Relaxed structures from a DFT study of CHNCH adsorbed on Al/Co-terminated CoAl(110)

They can include metastable forms and reference structures, such as a clean host or a free molecule. Learned potentials proposed many of the starting structures, and made any amorphous part.

A slab (Al32C2Co32H2N), relaxed in rev-vdW-DF2 with the first 32 atoms held:
69
Lattice="9.8332 0 0 -3.2777 9.2708 0 0 0 22.5" pbc="T T F"
Al 0 0 6
Co 2.458 0 6
Al 4.917 0 6
Co 7.375 0 6
Co -0.819 2.318 6
Al 1.639 2.318 6
Co 4.097 2.318 6
Al 6.555 2.318 6
Al -1.639 4.635 6
Co 0.819 4.635 6
Al 3.278 4.635 6
Co 5.736 4.635 6
Co -2.458 6.953 6
Al 0 6.953 6
Co 2.458 6.953 6
Al 4.917 6.953 6
Co 0.819 1.159 8.007
Al 3.278 1.159 8.007
Co 5.736 1.159 8.007
Al 8.194 1.159 8.007
Al 0 3.477 8.007
Co 2.458 3.477 8.007
Al 4.917 3.477 8.007
Co 7.375 3.477 8.007
Co -0.819 5.794 8.007
Al 1.639 5.794 8.007
Co 4.097 5.794 8.007
Al 6.555 5.794 8.007
Al -1.639 8.112 8.007
Co 0.819 8.112 8.007
Al 3.278 8.112 8.007
Co 5.736 8.112 8.007
Al 0 0 10.007
Co 2.456 0 9.994
Al 4.917 0 10.012
Co 7.377 0 9.994
Co -0.819 2.316 9.994
Al 1.633 2.309 10.027
Co 4.081 2.324 10.002
Al 6.554 2.319 10.016
Al -1.639 4.635 10.012
Co 0.832 4.622 10.002
Co 5.724 4.649 10.002
Co 2.475 6.946 10.002
Co -2.459 6.955 9.994
Al 0.002 6.952 10.016
Al 4.923 6.962 10.027
Al 3.278 4.635 10.057
Co 0.801 1.133 11.936
Co 5.733 1.15 11.934
Co 7.382 3.482 11.933
Co -0.826 5.789 11.934
Co 0.823 8.12 11.934
Co 5.755 8.138 11.936
Al 3.279 1.156 12.122
Al 8.183 1.167 12.145
Al -0.004 3.477 12.121
Co 2.457 3.475 12.059
Al 4.937 3.462 12.114
Al 1.619 5.809 12.115
Co 4.1 5.796 12.059
Al 6.56 5.794 12.12
Al -1.627 8.104 12.145
Al 3.277 8.114 12.122
C 2.606 3.687 13.9
C 3.962 5.577 13.9
H 2.099 2.987 14.583
N 3.285 4.631 14.561
H 4.473 6.274 14.583

A slab (Al32C2Co32H2N), relaxed in rev-vdW-DF2 with the first 32 atoms held:
69
Lattice="9.8332 0 0 -3.2777 9.2708 0 0 0 22.5" pbc="T T F"
Al 0 0 6
Co 2.458 0 6
Al 4.917 0 6
Co 7.375 0 6
Co -0.819 2.318 6
Al 1.639 2.318 6
Co 4.097 2.318 6
Al 6.555 2.318 6
Al -1.639 4.635 6
Co 0.819 4.635 6
Al 3.278 4.635 6
Co 5.736 4.635 6
Co -2.458 6.953 6
Al 0 6.953 6
Co 2.458 6.953 6
Al 4.917 6.953 6
Co 0.819 1.159 8.007
Al 3.278 1.159 8.007
Co 5.736 1.159 8.007
Al 8.194 1.159 8.007
Al 0 3.477 8.007
Co 2.458 3.477 8.007
Al 4.917 3.477 8.007
Co 7.375 3.477 8.007
Co -0.819 5.794 8.007
Al 1.639 5.794 8.007
Co 4.097 5.794 8.007
Al 6.555 5.794 8.007
Al -1.639 8.112 8.007
Co 0.819 8.112 8.007
Al 3.278 8.112 8.007
Co 5.736 8.112 8.007
Al 9.825 0.006 10
Al 1.642 2.327 9.992
Co 4.1 2.295 10.027
Al 6.557 2.312 10.021
Co 9.008 2.325 9.991
Co 0.814 4.641 9.993
Al 3.298 4.631 10.001
Co 5.755 4.632 10.004
Al 8.196 4.626 10.009
Co -2.441 6.948 10.019
Al 4.921 6.945 9.995
Al -0.014 6.951 10.003
Co 2.444 6.959 10.021
Al 1.633 9.267 10.028
Co 4.093 9.266 9.992
Co 2.47 0.004 10.06
Co 5.777 1.121 11.941
Co 0.803 1.216 11.893
Co 2.482 3.474 11.908
Co 7.401 3.469 11.945
Co 4.165 5.782 11.93
Co 5.716 8.084 11.911
Co -0.714 5.779 12.02
Co 0.91 7.967 12.025
Al 8.214 1.14 12.131
Al 0.032 3.486 12.142
Al 4.94 3.475 12.128
Al 1.759 5.713 12.108
Al 3.335 8.071 12.129
Al -1.771 8.188 12.122
Al 6.616 5.801 12.155
Al 3.245 1.251 12.29
N -0.381 8.07 13.448
C 0.041 6.713 13.493
C 0.489 9.153 13.663
H 0.611 6.439 14.401
H 1.217 9.03 14.476

A slab (Al32C2Co32H2N), relaxed in rev-vdW-DF2 with the first 32 atoms held:
69
Lattice="9.8332 0 0 -3.2777 9.2708 0 0 0 22.5" pbc="T T F"
Al 0 0 6
Co 2.458 0 6
Al 4.917 0 6
Co 7.375 0 6
Co -0.819 2.318 6
Al 1.639 2.318 6
Co 4.097 2.318 6
Al 6.555 2.318 6
Al -1.639 4.635 6
Co 0.819 4.635 6
Al 3.278 4.635 6
Co 5.736 4.635 6
Co -2.458 6.953 6
Al 0 6.953 6
Co 2.458 6.953 6
Al 4.917 6.953 6
Co 0.819 1.159 8.007
Al 3.278 1.159 8.007
Co 5.736 1.159 8.007
Al 8.194 1.159 8.007
Al 0 3.477 8.007
Co 2.458 3.477 8.007
Al 4.917 3.477 8.007
Co 7.375 3.477 8.007
Co -0.819 5.794 8.007
Al 1.639 5.794 8.007
Co 4.097 5.794 8.007
Al 6.555 5.794 8.007
Al -1.639 8.112 8.007
Co 0.819 8.112 8.007
Al 3.278 8.112 8.007
Co 5.736 8.112 8.007
Co 7.352 0.02 10.012
Co -0.82 2.318 10.002
Al 1.634 2.312 10.024
Co 4.097 2.318 10.007
Al 6.56 2.323 10.024
Al -1.632 4.639 10.015
Co 0.843 4.615 10.012
Al 3.278 4.638 10.031
Co 5.738 4.643 9.988
Al -0.001 6.945 10.011
Co -2.458 6.953 9.997
Co 2.458 6.953 9.997
Al 4.918 6.961 10.011
Co -0.822 9.263 9.988
Al 1.638 9.268 10.031
Al 6.548 9.268 10.015
Co 0.801 1.14 11.938
Co 7.393 3.495 11.938
Co -0.814 5.795 11.942
Co 4.113 5.824 11.944
Co 0.804 8.082 11.944
Co 5.73 8.111 11.942
Al 3.241 1.121 12.045
Al 4.953 3.514 12.046
Co 5.714 1.188 12.061
Al 8.19 1.157 12.139
Co 2.48 3.446 12.061
Al 0.004 3.478 12.139
Al 1.635 5.797 12.106
Al 3.281 8.109 12.106
Al 6.569 5.807 12.152
Al -1.652 8.099 12.152
C 4.884 1.406 13.738
C 3.308 3.227 13.738
N 4.096 2.317 14.316
H 5.183 0.615 14.442
H 3.009 4.018 14.443

A slab (Al32C2Co32H2N), relaxed in rev-vdW-DF2 with the first 32 atoms held:
69
Lattice="9.8332 0 0 -3.2777 9.2708 0 0 0 22.5" pbc="T T F"
Al 0 0 6
Co 2.458 0 6
Al 4.917 0 6
Co 7.375 0 6
Co -0.819 2.318 6
Al 1.639 2.318 6
Co 4.097 2.318 6
Al 6.555 2.318 6
Al -1.639 4.635 6
Co 0.819 4.635 6
Al 3.278 4.635 6
Co 5.736 4.635 6
Co -2.458 6.953 6
Al 0 6.953 6
Co 2.458 6.953 6
Al 4.917 6.953 6
Co 0.819 1.159 8.007
Al 3.278 1.159 8.007
Co 5.736 1.159 8.007
Al 8.194 1.159 8.007
Al 0 3.477 8.007
Co 2.458 3.477 8.007
Al 4.917 3.477 8.007
Co 7.375 3.477 8.007
Co -0.819 5.794 8.007
Al 1.639 5.794 8.007
Co 4.097 5.794 8.007
Al 6.555 5.794 8.007
Al -1.639 8.112 8.007
Co 0.819 8.112 8.007
Al 3.278 8.112 8.007
Co 5.736 8.112 8.007
Co 0.839 4.664 9.948
Co 2.424 0.005 10.041
Al 9.826 0.005 10.032
Al 1.656 2.298 10.025
Co 4.102 2.314 10.006
Al 6.547 2.312 10.027
Co 8.999 2.319 9.984
Al 3.295 4.641 9.993
Co 5.762 4.619 10.031
Al -1.635 4.65 10.001
Co -2.449 6.954 10.024
Al -0.009 6.959 10.046
Co 2.443 6.954 10.002
Al 4.907 6.951 10.023
Al 1.623 9.265 10.012
Co 4.086 9.264 9.987
Al 0.162 3.542 11.85
Co 5.704 1.127 11.94
Co 2.535 3.538 11.921
Co 4.054 5.767 11.945
Co 5.721 8.116 11.948
Co 7.436 3.539 12.022
Co 0.804 8.135 11.961
Al 8.13 1.124 12.056
Co 0.722 1.181 12.097
Al 3.248 1.182 12.137
Co -0.914 5.707 12.076
Al 6.462 5.83 12.122
Al 3.265 8.086 12.146
Al 4.949 3.466 12.16
Al 1.6 5.822 12.166
Al -1.648 8.093 12.174
N 8.694 3.141 13.399
C -0.071 2.255 13.509
C -1.443 4.514 13.525
H 0.468 2.343 14.466
H 7.963 4.817 14.494

A slab (Al32C2Co32H2N), relaxed in rev-vdW-DF2 with the first 32 atoms held:
69
Lattice="9.8332 0 0 -3.2777 9.2708 0 0 0 22.5" pbc="T T F"
Al 0 0 6
Co 2.458 0 6
Al 4.917 0 6
Co 7.375 0 6
Co -0.819 2.318 6
Al 1.639 2.318 6
Co 4.097 2.318 6
Al 6.555 2.318 6
Al -1.639 4.635 6
Co 0.819 4.635 6
Al 3.278 4.635 6
Co 5.736 4.635 6
Co -2.458 6.953 6
Al 0 6.953 6
Co 2.458 6.953 6
Al 4.917 6.953 6
Co 0.819 1.159 8.007
Al 3.278 1.159 8.007
Co 5.736 1.159 8.007
Al 8.194 1.159 8.007
Al 0 3.477 8.007
Co 2.458 3.477 8.007
Al 4.917 3.477 8.007
Co 7.375 3.477 8.007
Co -0.819 5.794 8.007
Al 1.639 5.794 8.007
Co 4.097 5.794 8.007
Al 6.555 5.794 8.007
Al -1.639 8.112 8.007
Co 0.819 8.112 8.007
Al 3.278 8.112 8.007
Co 5.736 8.112 8.007
Al 0.001 0.005 9.98
Al 1.622 2.33 10.011
Co 4.117 2.3 10.031
Al 6.548 2.314 10.049
Co 9 2.331 9.986
Al -1.64 4.641 10.011
Co 0.815 4.644 10.002
Al 3.274 4.635 9.992
Co 5.738 4.626 9.994
Al 0 6.95 10.018
Al 4.918 6.946 10.015
Co -2.451 6.953 9.988
Co 2.455 6.964 10.02
Co -0.811 9.268 9.997
Al 1.649 9.264 10.037
Co 4.077 9.267 10.035
Co 0.758 1.137 11.916
Co 2.452 3.534 11.925
Co 7.382 3.518 11.946
Co 4.088 5.737 11.915
Co -0.827 5.792 11.944
Co 5.817 8.118 11.891
Al 8.176 1.184 12.048
Co 0.841 8.174 12.024
Co 5.652 1.135 12.135
Al 3.138 1.242 12.051
Al 0.011 3.475 12.146
Al 4.913 3.486 12.141
Al 6.544 5.807 12.127
Al -1.613 8.116 12.126
Al 1.627 5.834 12.16
Al 3.363 7.996 12.216
C 4.338 0.08 13.524
C 6.678 0.132 13.661
H 3.466 0.453 14.117
N 5.475 0.575 14.122
H 7.52 0.538 14.252
